Relaxed structures from a DFT study of V2O5 (Pmmn)

They can include metastable forms and reference structures, such as a clean host or a free molecule. Learned potentials proposed many of the starting structures, and made any amorphous part.

A crystal (V2O5), relaxed in rev-vdW-DF2:
{"group": "Pmmn", "origin": 2, "cell": {"a": 3.546, "b": 11.613, "c": 4.37}, "sites": [["O", "2a", 0.25, 0.25, 0.0046], ["O", "4e", 0.25, 0.1045, 0.4752], ["O", "4e", 0.25, 0.5686, 0.9962], ["V", "4e", 0.25, 0.102, 0.1121]]}

A crystal (V2O5), relaxed in rev-vdW-DF2:
{"group": "Pnma", "cell": {"a": 7.969, "b": 6.501, "c": 7.422}, "sites": [["O", "4c", 0.052, 0.25, 0.5116], ["O", "4c", 0.1432, 0.75, 0.1666], ["O", "4c", 0.209, 0.25, 0.9881], ["O", "8d", 0.1182, 0.5305, 0.7561], ["V", "4c", 0.1177, 0.75, 0.6261], ["V", "4c", 0.1695, 0.25, 0.7404]]}

A crystal (V2O5), relaxed in rev-vdW-DF2:
{"group": "P2_1/m", "cell": {"a": 6.301, "b": 3.554, "c": 7.263, "beta": 90.14}, "sites": [["O", "2e", 0.0389, 0.25, 0.7949], ["O", "2e", 0.1453, 0.75, 0.5323], ["O", "2e", 0.2596, 0.25, 0.3089], ["O", "2e", 0.3187, 0.75, 0.0147], ["O", "2e", 0.4403, 0.25, 0.6738], ["V", "2e", 0.1951, 0.25, 0.5982], ["V", "2e", 0.2561, 0.75, 0.2243]]}
